Relaxed structures: I-43m Li3NbO4(110) on P42/mnm TiO2(101)

2 cells of Li3NbO4(110) on 4 of TiO2(101), with [1-11] along [1-1-1]; the film is strained by +2.9% and −1.5% in the plane and −0.4% along its normal. The learned potential PET-MAD placed the film on the substrate, for up to three pairs of terminations. DFT then relaxed up to 6 Å on each side of the interface, with the rest of the substrate held and the rest of the film rigid, and the same atoms of each slab alone.

The interface (72 Li, 24 Nb, 224 O and 64 Ti atoms), relaxed in r2SCAN+rVV10:
384
Lattice="4.5875 5.4581 0 -9.175 10.9163 0 0 0 50.4" pbc="T T F"
O 0.961 1.795 6.592
O -3.257 4.523 6.593
O 1.33 4.523 6.593
O -3.626 7.253 6.592
O 0.961 7.253 6.592
O -7.845 9.981 6.593
O -3.257 9.981 6.593
O -3.626 12.711 6.592
Ti 0.228 0.342 7.397
Ti -2.522 3.07 7.397
Ti 2.065 3.07 7.397
Ti -4.359 5.8 7.397
Ti 0.228 5.8 7.397
Ti -7.109 8.528 7.397
Ti -2.522 8.528 7.397
Ti -4.359 11.258 7.397
O -0.904 4.165 8.038
O -1.391 6.893 8.037
O 3.197 6.893 8.037
O -5.492 9.623 8.038
O -0.904 9.623 8.038
O -5.978 12.351 8.037
O -1.391 12.351 8.037
O -5.492 15.081 8.038
O 1.37 2.943 9.07
O -3.664 5.671 9.069
O 0.923 5.671 9.069
O -3.218 8.401 9.07
O 1.37 8.401 9.07
O -8.252 11.13 9.069
O -3.664 11.13 9.069
O -3.218 13.859 9.07
Ti -0.107 4.089 9.748
Ti -2.187 6.819 9.75
Ti 2.401 6.819 9.75
Ti -4.694 9.547 9.748
Ti -0.107 9.547 9.748
Ti -6.774 12.277 9.75
Ti -2.187 12.277 9.75
Ti -4.694 15.005 9.748
O -0.913 2.569 10.539
O -1.381 5.298 10.539
O 3.206 5.298 10.539
O -5.501 8.027 10.539
O -0.913 8.027 10.539
O -5.969 10.756 10.539
O -1.381 10.756 10.539
O -5.501 13.485 10.539
O 0.891 4.076 11.509
O -3.183 6.805 11.507
O 1.404 6.805 11.507
O -3.697 9.534 11.509
O 0.891 9.534 11.509
O -7.77 12.264 11.507
O -3.183 12.264 11.507
O -3.697 14.992 11.509
Ti 0 2.554 12.275
Ti -2.294 5.283 12.275
Ti 2.294 5.283 12.275
Ti -4.587 8.012 12.275
Ti 0 8.012 12.275
Ti -6.881 10.741 12.275
Ti -2.294 10.741 12.275
Ti -4.587 13.47 12.275
O -1.396 3.727 13.032
O -0.898 6.456 13.032
O 3.689 6.456 13.032
O -5.983 9.185 13.032
O -1.396 9.185 13.032
O -5.485 11.914 13.032
O -0.898 11.914 13.032
O -5.983 14.643 13.032
O 0.898 2.508 14.005
O -3.192 5.237 14.005
O 1.396 5.237 14.005
O -3.689 7.966 14.005
O 0.898 7.966 14.005
O -7.779 10.695 14.005
O -3.192 10.695 14.005
O -3.689 13.424 14.005
Ti 0 0.952 14.761
Ti -2.294 3.681 14.761
Ti 2.294 3.681 14.761
Ti -4.588 6.41 14.761
Ti 0 6.41 14.761
Ti -6.881 9.139 14.761
Ti -2.294 9.139 14.761
Ti -4.588 11.868 14.761
O -1.396 2.125 15.517
O -0.898 4.854 15.517
O 3.689 4.854 15.517
O -5.983 7.583 15.517
O -1.396 7.583 15.517
O -5.485 10.312 15.517
O -0.898 10.312 15.517
O -5.983 13.041 15.517
O 1.396 3.634 16.49
O -3.689 6.363 16.49
O 0.898 6.363 16.49
O -3.192 9.092 16.49
O 1.396 9.092 16.49
O -8.277 11.821 16.49
O -3.69 11.821 16.49
O -3.192 14.55 16.49
Ti 0 4.807 17.247
Ti -2.294 7.536 17.247
Ti 2.294 7.536 17.247
Ti -4.587 10.265 17.247
Ti 0 10.265 17.247
Ti -6.881 12.995 17.247
Ti -2.294 12.995 17.247
Ti -4.587 15.723 17.247
O -0.898 3.251 18.003
O -1.396 5.98 18.003
O 3.192 5.98 18.003
O -5.485 8.71 18.003
O -0.898 8.71 18.003
O -5.983 11.439 18.003
O -1.396 11.439 18.003
O -5.485 14.168 18.003
O 1.396 2.032 18.976
O -3.689 4.761 18.976
O 0.898 4.761 18.976
O -3.192 7.49 18.976
O 1.396 7.49 18.976
O -8.277 10.219 18.976
O -3.69 10.219 18.976
O -3.192 12.948 18.976
Ti 0 3.205 19.732
Ti -2.294 5.934 19.732
Ti 2.294 5.934 19.732
Ti -4.587 8.663 19.732
Ti 0 8.663 19.732
Ti -6.881 11.392 19.732
Ti -2.294 11.392 19.732
Ti -4.588 14.121 19.732
O -5.473 7.114 20.441
O -0.895 1.659 20.492
O -1.386 4.386 20.508
O 3.162 4.378 20.468
O -0.875 7.113 20.507
O -6.013 9.832 20.472
O -1.38 9.848 20.525
O -5.5 12.565 20.501
O -7.776 11.366 21.445
O 0.902 3.16 21.476
O -3.187 5.865 21.462
O 1.405 5.899 21.476
O -3.69 8.645 21.46
O 0.931 8.628 21.455
O -3.2 11.381 21.469
O -3.739 14.09 21.47
Ti -6.94 9.821 22.142
Ti -0.003 1.649 22.225
Ti -4.471 7.088 22.234
Ti 0.109 7.088 22.166
Ti -2.337 4.312 22.26
Ti 2.271 4.275 22.264
Ti -2.3 9.946 22.291
Ti -4.662 12.511 22.267
O 3.759 5.424 22.835
O -6.032 8.189 22.842
O -1.369 2.779 22.949
O -0.914 5.547 22.922
O -1.317 8.268 22.939
O -5.502 10.919 22.912
O -0.949 11.051 23.037
O -6.01 13.693 23.025
O -3.683 7.146 23.9
O -7.757 9.665 23.941
O 0.874 1.521 23.953
O -3.123 4.332 24.016
O 1.502 4.451 24.004
O 0.923 7.056 23.97
O -3.187 9.72 23.997
O -3.744 12.454 23.982
Ti -2.246 13.492 24.44
Ti -0.161 5.435 24.547
Ti -4.71 16.126 24.52
Ti -1.963 8.159 24.619
Ti -4.727 10.689 24.718
Ti -4.511 5.441 24.801
Ti 2.387 8 24.76
Ti -6.986 13.486 24.808
O 3.305 6.48 25.229
O -0.746 3.895 25.319
O -5.647 9.243 25.319
O -6.035 12.077 25.29
O -0.924 9.431 25.383
O -1.171 6.688 25.531
O -5.337 14.809 25.629
O -1.651 12.126 25.767
Li 2.369 5.105 26.15
O -3.743 6.188 26.212
Li -4.739 7.877 26.216
O 1.333 3.188 26.436
O -4.011 10.944 26.466
Li -4.864 12.956 26.54
O -2.314 2.809 26.598
Li -2.494 4.788 26.622
Nb -0.416 3.118 27.329
Nb -2.505 11.499 27.461
Li -1.342 6.833 27.691
O -0.851 4.834 27.826
Li -5.406 10.485 27.792
O -3.213 13.18 27.776
O 0.166 1.11 27.875
O 1.988 5.696 27.882
O -4.877 8.513 27.919
O -2.083 9.415 27.92
Li -3.78 15.081 27.93
Li 2.485 3.59 27.951
Li -4.143 6.304 28.017
Li 1.398 7.644 28.037
O -6.043 12.65 27.976
O 0.84 9.888 28.05
O 0.966 3.24 29.148
O -7.008 10.297 29.133
O -1.26 11.548 29.076
O -1.599 2.578 29.179
Li 0.478 5.415 29.186
Nb 3.256 5.919 29.226
O -2.866 6.957 29.222
O -0.135 7.526 29.162
Li -6.39 8.329 29.227
Nb -3.593 8.711 29.22
Nb -0.44 9.389 29.226
O -3.858 10.87 29.199
Nb -7.321 12.17 29.197
O -5.219 15.07 29.227
Li -2.325 4.761 29.331
Li -4.634 13.001 29.305
O 0.204 1.093 30.595
Li -1.406 6.884 30.617
O -2.072 9.365 30.601
Li -3.721 15.144 30.65
O -0.851 4.956 30.666
O 2.044 5.791 30.66
O -4.807 8.568 30.66
O 0.683 9.86 30.69
O -6.198 12.581 30.669
O -3.133 13.19 30.675
Li -5.572 10.515 30.814
Nb -0.339 3.15 30.858
Li 2.661 3.693 30.878
Li -4.21 6.445 30.882
Li 1.32 7.756 30.857
Nb -2.659 11.375 30.875
O -1.694 2.693 32.082
O 1.06 3.372 32.093
Li -2.457 4.751 32.07
Li 0.647 5.525 32.08
Li -6.235 8.254 32.08
O -3.988 10.881 32.082
O -1.234 11.559 32.093
Li -4.75 12.938 32.07
Li 3.276 6.115 32.248
O -2.843 6.788 32.236
O -0.086 7.463 32.228
Li -3.605 8.844 32.248
Li -0.5 9.619 32.24
O -6.967 10.192 32.228
Li -7.381 12.348 32.24
O -5.137 14.975 32.236
Nb -1.499 7.282 33.449
Nb -8.38 10.011 33.449
Li 2.473 3.679 33.515
Li -4.408 6.408 33.515
Li 1.483 7.803 33.485
Li -5.398 10.532 33.485
O 0.293 0.898 33.65
Li -0.294 2.881 33.674
O -3.7 4.438 33.688
O 1.885 5.793 33.691
O -4.996 8.522 33.691
O -2.001 9.085 33.65
Li -2.587 11.068 33.674
O -5.994 12.625 33.688
O -0.937 5.199 33.754
O -3.231 13.386 33.754
O -1.782 2.81 35.105
O 1.034 3.5 35.106
Nb -2.478 4.557 35.105
Nb 0.732 5.358 35.104
Li 3.409 6.291 35.105
O -2.724 6.712 35.103
O -0.131 7.369 35.105
Nb -6.149 8.087 35.104
Li -3.472 9.02 35.105
Li -0.701 9.704 35.103
O -7.012 10.098 35.105
O -4.076 10.997 35.105
O -1.259 11.687 35.106
Li -7.582 12.433 35.103
Nb -4.771 12.744 35.105
O -5.017 14.899 35.103
Li -0.293 2.88 36.533
O -3.699 4.437 36.522
O -0.938 5.201 36.454
O 1.881 5.794 36.522
O -5 8.523 36.522
Li -2.587 11.067 36.533
O -5.992 12.624 36.522
O -3.232 13.388 36.454
O 0.292 0.897 36.556
O -2.002 9.084 36.556
Li 2.472 3.68 36.695
Li -4.409 6.409 36.695
Li 1.482 7.804 36.722
Li -5.4 10.533 36.722
Nb -1.498 7.282 36.76
Nb -8.379 10.011 36.76
Li 3.278 6.115 37.96
O -2.841 6.787 37.972
O -0.087 7.465 37.983
Li -3.603 8.845 37.96
Li -0.5 9.618 37.969
O -6.969 10.194 37.983
Li -7.382 12.347 37.969
O -5.135 14.974 37.972
O -1.696 2.695 38.126
O 1.061 3.37 38.118
Li -2.458 4.751 38.138
Li 0.647 5.526 38.13
Li -6.234 8.255 38.13
O -3.99 10.882 38.126
O -1.233 11.557 38.118
Li -4.752 12.938 38.138
Nb -0.351 3.184 39.345
Li 2.627 3.697 39.346
Li -4.254 6.426 39.346
Nb -2.645 11.371 39.345
Li 1.333 7.779 39.386
Li -5.549 10.508 39.386
O 2.05 5.792 39.532
Li -1.428 6.979 39.535
O -4.832 8.521 39.532
Li -3.722 15.166 39.535
O 0.207 1.105 39.626
O -0.856 4.994 39.553
O -2.087 9.293 39.626
O 0.721 9.873 39.562
O -6.16 12.602 39.562
O -3.149 13.181 39.553
O -1.614 2.624 40.975
O 1.016 3.269 40.991
Li -2.317 4.841 40.952
Li 0.443 5.525 40.987
Nb 3.246 5.932 40.967
O -2.945 6.897 41.025
O -0.103 7.596 41.045
Li -6.438 8.254 40.987
Nb -3.635 8.661 40.967
Nb -0.425 9.476 41.001
O -6.985 10.325 41.045
O -3.907 10.812 40.975
O -1.278 11.456 40.991
Nb -7.306 12.205 41.001
Li -4.611 13.028 40.952
O -5.239 15.085 41.025
Li -1.421 6.831 42.15
Li -3.715 15.018 42.15
O 0.189 1.119 42.305
O 1.957 5.819 42.303
Li 1.526 7.785 42.296
O -4.924 8.548 42.303
O -2.105 9.306 42.305
O 0.766 9.96 42.34
Li -5.355 10.514 42.296
O -6.115 12.689 42.34
Li 2.377 3.68 42.392
Li -4.504 6.409 42.392
O -0.881 5.015 42.572
O -3.175 13.202 42.572
Nb -0.366 3.059 42.8
Nb -2.659 11.246 42.8
Li -2.483 4.492 43.594
Li 0.787 5.329 43.617
Li -6.094 8.057 43.617
Li -4.776 12.679 43.594
O -1.863 2.766 43.798
O 1.058 3.518 43.837
O -4.156 10.953 43.798
O -1.235 11.705 43.837

The strained slab of I-43m Li3NbO4(110) alone (72 Li, 24 Nb and 96 O atoms), relaxed in r2SCAN+rVV10:
192
Lattice="4.5875 5.4581 0 -9.175 10.9163 0 0 0 30.72" pbc="T T F"
O 1.469 3.459 6.629
O -0.826 11.646 6.628
O -1.448 2.715 6.671
O -3.743 10.901 6.671
Li -2.074 4.446 6.848
Li 1.206 5.28 6.818
Li -5.677 8.009 6.819
Li -4.37 12.632 6.847
Nb 0.046 3.016 7.671
Nb -2.249 11.202 7.67
O -0.465 4.961 7.896
O -2.76 13.148 7.895
Li 2.804 3.636 8.064
O -3.41 4.455 8.12
Li -4.079 6.368 8.062
O -5.704 12.641 8.121
O 0.599 1.072 8.162
O 2.37 5.768 8.155
Li 1.923 7.733 8.164
O -4.511 8.495 8.156
O -1.695 9.259 8.162
Li -4.959 10.461 8.164
Li -1.01 6.791 8.297
Li -7.893 9.519 8.298
O -2.529 6.854 9.442
O 0.302 7.551 9.419
O -6.579 10.279 9.419
O -4.824 15.041 9.441
O -1.208 2.577 9.489
O 1.429 3.226 9.473
Li -1.912 4.784 9.509
Li 0.864 5.465 9.471
Nb 3.659 5.888 9.491
Li -6.017 8.194 9.472
Nb -3.222 8.617 9.491
Nb -0.018 9.431 9.456
O -3.503 10.764 9.489
O -0.866 11.414 9.472
Nb -6.899 12.159 9.457
Li -4.205 12.967 9.508
O 0.618 1.058 10.839
O -1.675 9.246 10.839
O -3.461 4.366 10.901
O -0.442 4.939 10.908
O 2.466 5.74 10.931
Li -1.014 6.926 10.924
O -4.415 8.469 10.931
Li -7.896 9.654 10.925
O -5.754 12.552 10.901
O -2.736 13.126 10.908
Nb 0.063 3.131 11.122
Li 3.043 3.653 11.11
Li -3.837 6.382 11.112
Li 1.738 7.734 11.068
Li -5.143 10.462 11.069
Nb -2.231 11.317 11.122
O -1.282 2.644 12.341
Li -2.045 4.701 12.329
Li 1.058 5.475 12.338
Li -5.823 8.204 12.338
O -3.576 10.831 12.341
Li -4.339 12.888 12.329
O 1.471 3.322 12.351
O -0.823 11.509 12.351
Li 3.687 6.066 12.506
O -2.431 6.738 12.495
O 0.326 7.413 12.487
Li -3.194 8.794 12.506
Li -0.088 9.569 12.499
O -6.556 10.142 12.487
Li -6.969 12.299 12.499
O -4.725 14.926 12.495
Nb -1.088 7.233 13.707
Li 1.895 7.754 13.744
Nb -7.969 9.962 13.707
Li -4.987 10.483 13.744
Li 2.885 3.629 13.774
Li -3.997 6.359 13.774
O 0.704 0.848 13.909
Li 0.118 2.831 13.933
O -3.288 4.388 13.946
O -1.589 9.035 13.909
Li -2.176 11.018 13.933
O -5.582 12.575 13.946
O -0.526 5.149 14.012
O 2.297 5.743 13.95
O -4.584 8.472 13.95
O -2.819 13.336 14.012
O -1.371 2.76 15.364
O 1.446 3.45 15.365
Nb -2.066 4.507 15.363
Nb 1.143 5.308 15.363
Li 3.821 6.241 15.363
O -2.312 6.662 15.362
O 0.281 7.319 15.364
Nb -5.738 8.037 15.363
Li -3.061 8.97 15.363
Li -0.289 9.654 15.362
O -6.6 10.048 15.364
O -3.664 10.947 15.364
O -0.848 11.637 15.365
Li -7.17 12.383 15.362
Nb -4.36 12.695 15.363
O -4.606 14.849 15.362
O -0.527 5.151 16.712
O -2.82 13.338 16.712
O 0.703 0.847 16.814
Li 0.119 2.83 16.791
O -3.287 4.387 16.781
O 2.292 5.744 16.78
O -4.589 8.473 16.78
O -1.59 9.034 16.814
Li -2.175 11.017 16.791
O -5.581 12.574 16.781
Li 2.883 3.63 16.953
Li -3.998 6.359 16.953
Nb -1.086 7.233 17.019
Li 1.893 7.754 16.981
Nb -7.967 9.962 17.019
Li -4.988 10.483 16.981
Li 3.689 6.066 18.219
O -2.429 6.737 18.231
O 0.324 7.415 18.241
Li -3.192 8.795 18.219
Li -0.089 9.569 18.228
O -6.557 10.144 18.241
Li -6.97 12.297 18.228
O -4.723 14.925 18.231
O -1.285 2.645 18.385
O 1.472 3.32 18.377
Li -2.047 4.701 18.396
Li 1.059 5.476 18.389
Li -5.823 8.205 18.389
O -3.578 10.832 18.385
O -0.821 11.507 18.377
Li -4.341 12.888 18.396
Nb 0.061 3.134 19.604
Li 3.038 3.647 19.605
Li -3.843 6.376 19.605
Li 1.744 7.729 19.644
Li -5.137 10.458 19.644
Nb -2.233 11.321 19.604
O -3.455 4.365 19.821
O -0.444 4.944 19.811
O 2.461 5.742 19.791
Li -1.017 6.929 19.794
O -4.42 8.471 19.791
Li -7.898 9.659 19.794
O -5.748 12.552 19.821
O -2.738 13.131 19.811
O 0.619 1.056 19.885
O -1.675 9.243 19.885
O -1.202 2.575 21.234
O 1.427 3.219 21.25
Li -1.906 4.791 21.211
Li 0.854 5.475 21.246
Nb 3.657 5.882 21.226
Li -6.027 8.204 21.246
Nb -3.224 8.611 21.226
O -3.496 10.762 21.234
O -0.866 11.406 21.25
Li -4.199 12.978 21.211
O -2.534 6.848 21.284
O 0.308 7.546 21.303
Nb -0.014 9.426 21.259
O -6.573 10.275 21.303
Nb -6.895 12.155 21.259
O -4.827 15.035 21.284
Li -1.01 6.781 22.408
Li -7.891 9.51 22.408
O 0.601 1.069 22.563
O -3.41 4.452 22.599
O 2.368 5.769 22.562
Li 1.937 7.735 22.555
O -4.513 8.498 22.562
O -1.693 9.257 22.563
Li -4.944 10.464 22.555
O -5.704 12.639 22.599
Li 2.788 3.63 22.651
Li -4.093 6.359 22.651
O -0.47 4.965 22.83
O -2.764 13.153 22.83
Nb 0.046 3.009 23.059
Nb -2.248 11.196 23.059
Li -2.071 4.442 23.852
Li 1.199 5.279 23.875
Li -5.682 8.008 23.875
Li -4.365 12.629 23.852
O -1.451 2.716 24.057
O 1.47 3.468 24.096
O -3.745 10.904 24.057
O -0.824 11.655 24.096

The interface (72 Li, 24 Nb, 224 O and 64 Ti atoms), relaxed in r2SCAN+rVV10:
384
Lattice="4.5875 5.4581 0 -9.175 10.9163 0 0 0 51.2" pbc="T T F"
O 0.961 1.795 6.715
O -3.257 4.523 6.716
O 1.33 4.523 6.716
O -3.626 7.253 6.715
O 0.961 7.253 6.715
O -7.845 9.981 6.716
O -3.257 9.981 6.716
O -3.626 12.711 6.715
Ti 0.228 0.342 7.52
Ti -2.522 3.07 7.52
Ti 2.065 3.07 7.52
Ti -4.359 5.8 7.52
Ti 0.228 5.8 7.52
Ti -7.109 8.528 7.52
Ti -2.522 8.528 7.52
Ti -4.359 11.258 7.52
O -0.904 4.165 8.161
O -1.391 6.893 8.16
O 3.197 6.893 8.16
O -5.492 9.623 8.161
O -0.904 9.623 8.161
O -5.978 12.351 8.16
O -1.391 12.351 8.16
O -5.492 15.081 8.161
O 1.37 2.943 9.193
O -3.664 5.671 9.192
O 0.923 5.671 9.192
O -3.218 8.401 9.193
O 1.37 8.401 9.193
O -8.252 11.13 9.192
O -3.664 11.13 9.192
O -3.218 13.859 9.193
Ti -0.107 4.089 9.87
Ti -2.187 6.819 9.872
Ti 2.401 6.819 9.872
Ti -4.694 9.547 9.87
Ti -0.107 9.547 9.87
Ti -6.774 12.277 9.872
Ti -2.187 12.277 9.872
Ti -4.694 15.005 9.87
O -0.913 2.569 10.662
O -1.381 5.298 10.662
O 3.206 5.298 10.662
O -5.501 8.027 10.662
O -0.913 8.027 10.662
O -5.969 10.756 10.662
O -1.381 10.756 10.662
O -5.501 13.485 10.662
O 0.891 4.076 11.632
O -3.183 6.805 11.63
O 1.404 6.805 11.63
O -3.697 9.534 11.632
O 0.891 9.534 11.632
O -7.77 12.264 11.63
O -3.183 12.264 11.63
O -3.697 14.992 11.632
Ti 0 2.554 12.398
Ti -2.294 5.283 12.398
Ti 2.294 5.283 12.398
Ti -4.587 8.012 12.398
Ti 0 8.012 12.398
Ti -6.881 10.741 12.398
Ti -2.294 10.741 12.398
Ti -4.587 13.47 12.398
O -1.396 3.727 13.155
O -0.898 6.456 13.155
O 3.689 6.456 13.155
O -5.983 9.185 13.155
O -1.396 9.185 13.155
O -5.485 11.914 13.155
O -0.898 11.914 13.155
O -5.983 14.643 13.155
O 0.898 2.508 14.128
O -3.192 5.237 14.128
O 1.396 5.237 14.128
O -3.689 7.966 14.128
O 0.898 7.966 14.128
O -7.779 10.695 14.128
O -3.192 10.695 14.128
O -3.689 13.424 14.128
Ti 0 0.952 14.884
Ti -2.294 3.681 14.884
Ti 2.294 3.681 14.884
Ti -4.588 6.41 14.884
Ti 0 6.41 14.884
Ti -6.881 9.139 14.884
Ti -2.294 9.139 14.884
Ti -4.588 11.868 14.884
O -1.396 2.125 15.64
O -0.898 4.854 15.64
O 3.689 4.854 15.64
O -5.983 7.583 15.64
O -1.396 7.583 15.64
O -5.485 10.312 15.64
O -0.898 10.312 15.64
O -5.983 13.041 15.64
O 1.396 3.634 16.613
O -3.689 6.363 16.613
O 0.898 6.363 16.613
O -3.192 9.092 16.613
O 1.396 9.092 16.613
O -8.277 11.821 16.613
O -3.69 11.821 16.613
O -3.192 14.55 16.613
Ti 0 4.807 17.369
Ti -2.294 7.536 17.369
Ti 2.294 7.536 17.369
Ti -4.587 10.265 17.369
Ti 0 10.265 17.369
Ti -6.881 12.995 17.369
Ti -2.294 12.995 17.369
Ti -4.587 15.723 17.369
O -0.898 3.251 18.126
O -1.396 5.98 18.126
O 3.192 5.98 18.126
O -5.485 8.71 18.126
O -0.898 8.71 18.126
O -5.983 11.439 18.126
O -1.396 11.439 18.126
O -5.485 14.168 18.126
O 1.396 2.032 19.099
O -3.689 4.761 19.099
O 0.898 4.761 19.099
O -3.192 7.49 19.099
O 1.396 7.49 19.099
O -8.277 10.219 19.099
O -3.69 10.219 19.099
O -3.192 12.948 19.099
Ti 0 3.205 19.855
Ti -2.294 5.934 19.855
Ti 2.294 5.934 19.855
Ti -4.587 8.663 19.855
Ti 0 8.663 19.855
Ti -6.881 11.392 19.855
Ti -2.294 11.392 19.855
Ti -4.588 14.121 19.855
O -0.882 1.644 20.633
O -1.4 4.371 20.616
O 3.184 4.398 20.615
O -5.503 7.123 20.619
O -0.88 7.097 20.59
O -5.985 9.877 20.58
O -1.399 9.85 20.616
O -5.51 12.612 20.657
O 0.912 3.149 21.619
O -3.209 5.888 21.582
O 1.396 5.875 21.6
O -3.712 8.636 21.578
O 0.915 8.592 21.57
O -7.766 11.384 21.599
O -3.233 11.372 21.574
O -3.667 14.085 21.572
Ti 0.016 1.592 22.261
Ti 0.096 7.037 22.318
Ti -6.9 9.808 22.305
Ti -2.452 4.372 22.381
Ti -4.557 7.053 22.403
Ti -2.344 9.896 22.372
Ti -4.527 12.591 22.396
Ti 2.288 4.325 22.456
O -1.391 8.224 22.934
O 3.699 5.507 23.02
O -1.392 2.741 23.066
O -0.959 5.494 23.088
O -5.936 8.294 23.085
O -5.482 10.983 23.11
O -0.947 11.004 23.069
O -5.926 13.764 23.264
O -7.803 9.809 23.913
O -3.264 4.28 24.05
O -3.648 7.019 24.086
O 0.799 7.065 24.073
O -3.187 9.705 24.101
O -3.654 12.516 24.057
O 1.398 4.337 24.151
O 0.888 1.562 24.258
Ti -2.054 7.994 24.58
Ti -0.238 5.326 24.748
Ti 2.423 8.009 24.687
Ti -6.772 8.203 24.723
Ti -4.687 10.802 24.752
Ti -4.599 16.358 24.772
Ti -6.871 13.474 24.936
Ti -0.118 10.82 25.014
O 3.006 6.463 25.432
O -1.002 9.269 25.448
O -1.371 12.278 25.396
O -1.161 3.962 25.508
O -5.572 9.471 25.641
O -5.69 12.233 25.557
O -1.318 6.614 25.662
O -4.372 15.397 26.213
O 2.351 3.385 26.607
O -4.117 5.731 26.722
Li -2.226 5.194 26.908
Li 2.769 5.203 26.931
Li -4.838 7.941 26.862
Li -4.967 13.525 27.048
O -0.056 2.241 27.235
O -2.388 10.614 27.229
Li -1.851 8.705 27.276
Li -8.683 11.29 27.52
Nb 1.292 2.815 28.239
Nb -0.94 10.926 28.243
O -3.394 8.322 28.257
O -1.956 4.231 28.507
O 0.879 4.891 28.517
O -5.97 7.557 28.454
O -0.44 9.125 28.5
Li -3.764 10.6 28.505
O -7.2 11.976 28.491
O -4.242 12.512 28.468
Li -1.444 2.328 28.559
O 3.598 5.631 28.554
Li 0.237 7.323 28.703
Li -6.57 10.161 28.654
Nb -4.409 8.185 29.802
O -5.089 9.969 29.825
Li -5.764 12.283 29.84
Nb -3.076 13.012 29.81
O 0.027 2.748 29.889
O 2.621 3.357 29.911
Nb -0.828 4.792 29.851
Nb 2.407 5.486 29.95
O -4.245 6.049 29.872
O -1.039 6.638 29.916
O 1.733 7.27 29.888
O -7.86 9.402 29.87
Li 1.108 9.429 29.853
O -2.248 10.92 29.88
Li -1.602 8.516 30.003
Li -8.547 11.253 30.011
O 0.862 4.891 31.246
O -5.966 7.628 31.174
O -3.185 8.345 31.217
O -1.952 4.349 31.297
O 3.648 5.645 31.341
Li 0.263 7.243 31.345
Li -6.559 9.961 31.306
O -4.213 12.565 31.254
O -0.354 9.218 31.365
Li -3.839 10.519 31.427
O -7.235 11.938 31.36
Li -1.567 2.35 31.502
Li -2.515 6.406 31.472
Nb -0.858 11.025 31.546
Li -4.805 14.584 31.487
Nb 1.44 2.823 31.555
Li -3.343 3.998 32.744
Li -5.637 12.185 32.744
O 0.022 2.648 32.766
O 2.775 3.326 32.756
O -4.106 6.055 32.756
Li -1.859 8.682 32.753
O -2.272 10.835 32.766
Li -8.74 11.411 32.753
Li -0.713 4.588 32.913
Li 2.393 5.363 32.921
O -1.127 6.744 32.901
O 1.63 7.419 32.91
Li -4.488 8.092 32.921
O -5.251 10.148 32.91
Li -3.006 12.775 32.913
O -3.42 14.931 32.901
Nb 0.287 6.925 34.122
Nb -6.594 9.654 34.122
Li -1.392 2.341 34.189
Li -2.696 6.404 34.159
Li -3.686 10.528 34.189
Li -4.989 14.591 34.159
Li 1.375 3.139 34.348
O 0.788 5.122 34.324
O -6.093 7.851 34.324
Li -0.919 11.326 34.348
O -2.1 4.311 34.361
O 3.783 5.685 34.365
O -3.098 8.414 34.365
O -0.275 9.008 34.427
O -7.157 11.737 34.427
O -4.394 12.498 34.361
Nb 0.349 0.662 35.778
O 0.047 2.52 35.779
Nb -3.322 4.192 35.778
Li -0.512 4.503 35.777
Li 2.26 5.187 35.778
O -4.018 5.939 35.779
O -1.082 6.838 35.778
O 1.511 7.495 35.777
Li -4.621 7.916 35.778
Nb -1.945 8.849 35.778
O -7.963 9.567 35.778
O -5.37 10.224 35.777
O -2.247 10.707 35.779
Nb -5.616 12.379 35.778
Li -2.806 12.691 35.777
O -6.311 14.126 35.779
O -0.274 9.006 37.127
O -7.156 11.736 37.127
Li 1.374 3.14 37.206
O -2.101 4.312 37.196
O 0.789 5.123 37.229
O 3.788 5.684 37.195
O -6.092 7.852 37.229
O -3.094 8.413 37.195
Li -0.92 11.327 37.206
O -4.395 12.499 37.196
Li -1.391 2.34 37.368
Li -2.694 6.403 37.396
Nb 0.285 6.925 37.434
Nb -6.596 9.654 37.434
Li -3.684 10.527 37.368
Li -4.988 14.591 37.396
Li -0.712 4.589 38.643
Li 2.391 5.363 38.634
O 1.628 7.42 38.646
Li -4.49 8.091 38.634
O -5.253 10.149 38.646
Li -3.006 12.776 38.643
O -1.125 6.742 38.656
O -3.419 14.929 38.656
O 0.02 2.65 38.791
O 2.777 3.325 38.8
Li -3.341 3.998 38.811
O -4.104 6.054 38.8
Li -1.86 8.681 38.803
O -2.273 10.837 38.791
Li -8.741 11.41 38.803
Li -5.635 12.185 38.811
Li -1.551 2.368 40.036
Nb 1.436 2.828 40.017
Li -3.845 10.556 40.036
Nb -0.857 11.015 40.017
Li -2.527 6.392 40.064
Li -4.821 14.579 40.064
O -1.932 4.348 40.218
O 3.65 5.673 40.247
Li 0.207 7.241 40.199
O -3.231 8.402 40.247
O -0.368 9.207 40.207
Li -6.674 9.97 40.199
O -7.249 11.936 40.207
O -4.226 12.536 40.218
O 0.902 4.923 40.298
O -5.979 7.652 40.298
Nb 2.38 5.537 41.609
Nb -4.501 8.266 41.609
Li -1.692 8.569 41.611
Li -8.573 11.298 41.611
O 0.021 2.778 41.663
O 2.649 3.363 41.661
Nb -0.822 4.751 41.696
O -4.232 6.092 41.661
O -1.14 6.628 41.689
O 1.718 7.312 41.683
Li 1.075 9.358 41.681
O -5.163 10.041 41.683
O -2.273 10.965 41.663
Li -5.806 12.087 41.681
Nb -3.116 12.938 41.696
O -3.434 14.815 41.689
Li 0.187 7.365 42.804
Li -6.694 10.094 42.804
O -2.037 4.31 42.981
O 0.858 4.946 43.023
O -6.023 7.675 43.023
O -4.33 12.497 42.981
Li -1.431 2.442 43.104
O 3.544 5.619 43.096
Li -2.833 6.162 43.089
O -3.337 8.348 43.096
O -0.481 9.112 43.127
Li -3.724 10.629 43.104
O -7.362 11.841 43.127
Li -5.127 14.35 43.089
Nb 1.362 2.764 43.416
Nb -0.932 10.951 43.416
Li 0.293 0.59 44.264
Li -2 8.777 44.264
Li 2.207 5.15 44.367
Li -4.674 7.879 44.367
O -0.075 2.395 44.477
O 2.686 3.407 44.5
O -4.196 6.136 44.5
O -2.369 10.582 44.477
